Relaxed structures: La2CuAl6Si4

Films of La2CuAl6Si4 with (10-11) faces were cut to different thicknesses. Each has the bulk's composition, and bare surfaces. Indices refer to the conventional cell of the ordered crystal (R-3m). The in-plane lattice was held at the bulk's, and all atoms relaxed.

La2CuAl6Si4 (R-3m), relaxed in PBEsol:
{"group": "R-3m", "cell": {"a": 4.155, "c": 51.915}, "sites": [["Al", "6c", 0, 0, 0.0475], ["Al", "6c", 0, 0, 0.1847], ["Al", "6c", 0, 0, 0.3199], ["Cu", "3a", 0, 0, 0], ["La", "6c", 0, 0, 0.4323], ["Si", "6c", 0, 0, 0.1356], ["Si", "6c", 0, 0, 0.27]]}

The (10-11) surface of La2CuAl6Si4 (R-3m), 3.6 Å film, relaxed in r2SCAN:
13
Lattice="17.7123 0.0219 0 -0.4958 4.1394 0 0 0 16.1039" pbc="T T F"
Si 14.84 3.877 5.643
Al 16.837 4.116 6.935
Al 15.36 1.84 7.126
Al 9.389 3.224 7.529
La 12.72 3.623 7.669
Si 10.774 1.29 8.052
Cu 0.003 2.1 8.052
Si 6.944 2.931 8.052
La 4.997 0.598 8.435
Al 8.329 0.997 8.575
Al 2.357 2.382 8.977
Al 0.88 0.105 9.169
Si 2.878 0.345 10.461

The (10-11) surface of La2CuAl6Si4 (R-3m), 3.6 Å film, relaxed in PBEsol:
13
Lattice="17.4704 0 0 -0.4941 4.1255 0 0 0 16.1039" pbc="T T F"
Si 14.65 3.847 5.639
Al 16.701 4.092 6.865
Al 15.154 1.815 7.115
Al 9.272 3.203 7.519
La 12.54 3.594 7.648
Si 6.807 2.908 8.025
Si 10.663 1.277 8.079
Cu 0 2.092 8.052
La 4.93 0.59 8.456
Al 8.199 0.982 8.585
Al 2.316 2.37 8.989
Al 0.77 0.092 9.239
Si 2.82 0.338 10.465

The (10-11) surface of La2CuAl6Si4 (R-3m), 7.2 Å film, relaxed in r2SCAN:
26
Lattice="17.7123 0.0219 0 -0.4958 4.1394 0 0 0 19.6937" pbc="T T F"
Si 14.384 3.822 6.666
La 5.08 0.608 6.864
Al 16.703 4.1 7.22
Si 6.793 2.913 7.732
Al 9.182 3.199 7.69
Al 15.344 1.838 7.942
Al 2.65 2.417 8.06
Cu 0.186 2.122 8.155
Si 10.502 1.258 8.273
Al 7.906 0.947 8.9
La 12.484 3.595 8.986
Al 1.219 0.146 9.257
Si 3.718 0.445 9.363
Si 14.498 1.736 10.33
Al 16.997 2.036 10.437
La 5.236 2.726 10.708
Al 10.31 1.235 10.794
Si 7.714 0.924 11.421
Cu 0.318 0.038 11.538
Al 15.071 3.904 11.634
Al 2.872 0.344 11.752
Al 8.538 3.122 12.004
Si 10.927 3.408 11.962
Al 1.018 2.221 12.474
La 13.136 1.573 12.83
Si 3.336 2.499 13.027

The (10-11) surface of La2CuAl6Si4 (R-3m), 7.2 Å film, relaxed in PBEsol:
26
Lattice="17.4704 0 0 -0.4941 4.1255 0 0 0 19.6937" pbc="T T F"
Si 14.099 3.781 6.704
La 5.023 0.602 6.831
Al 16.445 4.062 7.182
Si 6.66 2.89 7.691
Al 9.064 3.178 7.737
Al 15.075 1.805 7.989
Al 2.626 2.407 8.029
Cu 0.165 2.112 8.131
Si 10.394 1.245 8.289
Al 7.756 0.929 8.892
La 12.263 3.561 9.083
Al 1.194 0.143 9.261
Si 3.699 0.443 9.321
Si 14.265 1.708 10.373
Al 16.77 2.008 10.433
La 5.207 2.716 10.611
Al 10.209 1.223 10.802
Si 7.571 0.907 11.404
Cu 0.329 0.039 11.562
Al 2.89 0.346 11.705
Al 14.844 3.87 11.665
Al 8.407 3.099 11.957
Si 10.811 3.387 12.002
Al 1.026 2.215 12.512
La 12.942 1.55 12.862
Si 3.371 2.496 12.989

The (10-11) surface of La2CuAl6Si4 (R-3m), 10.8 Å film, relaxed in r2SCAN:
39
Lattice="17.7123 0.0219 0 -0.4958 4.1394 0 0 0 23.2834" pbc="T T F"
La 5.137 0.615 6.664
Si 14.266 3.808 6.879
Al 16.616 4.089 7.225
Si 6.91 2.927 7.412
Al 9.299 3.213 7.669
Al 2.576 2.408 7.872
Al 15.304 1.833 8.131
Cu 0.13 2.115 8.138
Si 10.509 1.259 8.427
Al 7.903 0.946 8.733
Al 1.181 0.141 9.226
Si 3.679 0.441 9.153
La 12.473 3.593 9.268
La 5.343 2.739 10.224
Al 17.16 2.055 10.5
Si 14.604 1.749 10.571
Al 10.061 1.205 10.906
Si 7.562 0.906 11.271
Cu 0.501 0.06 11.642
Al 2.985 0.357 11.566
Al 15.234 3.924 11.718
Si 10.657 3.376 12.012
Al 8.158 3.076 12.378
Si 3.614 2.532 12.712
Al 1.058 2.226 12.783
La 12.876 1.542 13.059
La 5.746 0.688 14.016
Si 14.539 3.841 14.131
Al 17.038 4.14 14.057
Al 10.316 3.335 14.55
Si 7.709 3.023 14.856
Cu 0.377 2.145 15.145
Al 2.914 2.448 15.152
Al 15.642 1.873 15.412
Al 8.92 1.068 15.615
Si 11.308 1.354 15.871
Al 1.602 0.192 16.058
Si 3.953 0.473 16.404
La 13.081 3.666 16.619

The (10-11) surface of La2CuAl6Si4 (R-3m), 10.8 Å film, relaxed in PBEsol:
39
Lattice="17.4704 0 0 -0.4941 4.1255 0 0 0 23.2834" pbc="T T F"
La 5.08 0.608 6.658
Si 13.99 3.768 6.923
Al 16.352 4.051 7.238
Si 6.8 2.907 7.383
Al 9.189 3.193 7.703
Al 2.548 2.398 7.851
Cu 0.105 2.105 8.144
Al 15.025 1.799 8.187
Si 10.411 1.247 8.439
Al 7.772 0.931 8.72
Si 3.656 0.438 9.125
Al 1.159 0.139 9.24
La 12.255 3.56 9.367
La 5.288 2.726 10.186
Al 16.899 2.024 10.509
Si 14.352 1.719 10.617
Al 9.948 1.191 10.908
Si 7.44 0.891 11.248
Al 2.983 0.357 11.537
Cu 0.494 0.059 11.642
Al 14.981 3.887 11.746
Si 10.524 3.353 12.035
Al 8.017 3.052 12.375
Si 3.613 2.525 12.667
Al 1.066 2.22 12.775
La 12.676 1.518 13.097
La 5.709 0.684 13.916
Al 16.806 4.105 14.043
Si 14.308 3.806 14.158
Al 10.193 3.313 14.563
Si 7.553 2.997 14.845
Cu 0.389 2.139 15.139
Al 2.939 2.444 15.097
Al 15.416 1.846 15.432
Al 8.775 1.051 15.581
Si 11.165 1.337 15.9
Al 1.612 0.193 16.045
Si 3.975 0.476 16.361
La 12.884 3.635 16.625
